Relaxed crystal structures

ZrSi2 (Fddd), relaxed in PBE:
{"group": "Fddd", "origin": 1, "cell": {"a": 8.694, "b": 5.111, "c": 8.995}, "sites": [["Zr", "8a", 0, 0, 0], ["Si", "16e", 0.3455, 0, 0]]}

Zr2AlSi2 (P4/mbm), relaxed in PBE:
{"group": "P4/mbm", "cell": {"a": 6.695, "c": 3.866}, "sites": [["Al", "2a", 0, 0, 0], ["Zr", "4h", 0.1726, 0.6726, 0.5], ["Si", "4g", 0.3725, 0.8725, 0]]}

Zr2SiB2 (P-6m2), relaxed in PBE:
{"group": "P-6m2", "cell": {"a": 3.186, "c": 7.807}, "sites": [["Zr", "2h", "1/3", "2/3", 0.2799], ["Si", "1a", 0, 0, 0], ["B", "1b", 0, 0, 0.5], ["B", "1f", "2/3", "1/3", 0.5]]}

Zr3Si2B4 (Cmmm), relaxed in PBE:
{"group": "Cmmm", "cell": {"a": 3.704, "b": 18.04, "c": 3.284}, "sites": [["Zr", "2a", 0, 0, 0], ["Zr", "4j", 0, 0.1526, 0.5], ["B", "4j", 0, 0.4496, 0.5], ["B", "4i", 0, 0.4034, 0], ["Si", "4i", 0, 0.2866, 0]]}

Zr3Si2B4 (Immm), relaxed in PBE:
{"group": "Immm", "cell": {"a": 3.519, "b": 19.997, "c": 3.168}, "sites": [["Zr", "2a", 0, 0, 0], ["Zr", "4h", 0, 0.1387, 0.5], ["B", "4g", 0, 0.4521, 0], ["B", "4h", 0, 0.41, 0.5], ["Si", "4h", 0, 0.2839, 0.5]]}

Zr3Si2B4 (Immm), relaxed in PBE:
{"group": "Immm", "cell": {"a": 3.494, "b": 20.483, "c": 3.235}, "sites": [["Zr", "2a", 0, 0, 0], ["Zr", "4h", 0, 0.1383, 0.5], ["B", "4g", 0, 0.4533, 0], ["B", "4h", 0, 0.4133, 0.5], ["Si", "4g", 0, 0.2524, 0]]}

Zr5Si3B (P63/mcm), relaxed in PBE:
{"group": "P6_3/mcm", "cell": {"a": 8.056, "c": 5.62}, "sites": [["Zr", "4d", "1/3", "2/3", 0], ["Zr", "6g", 0.2443, 0, 0.25], ["Si", "6g", 0.6034, 0, 0.25], ["B", "2b", 0, 0, 0]]}
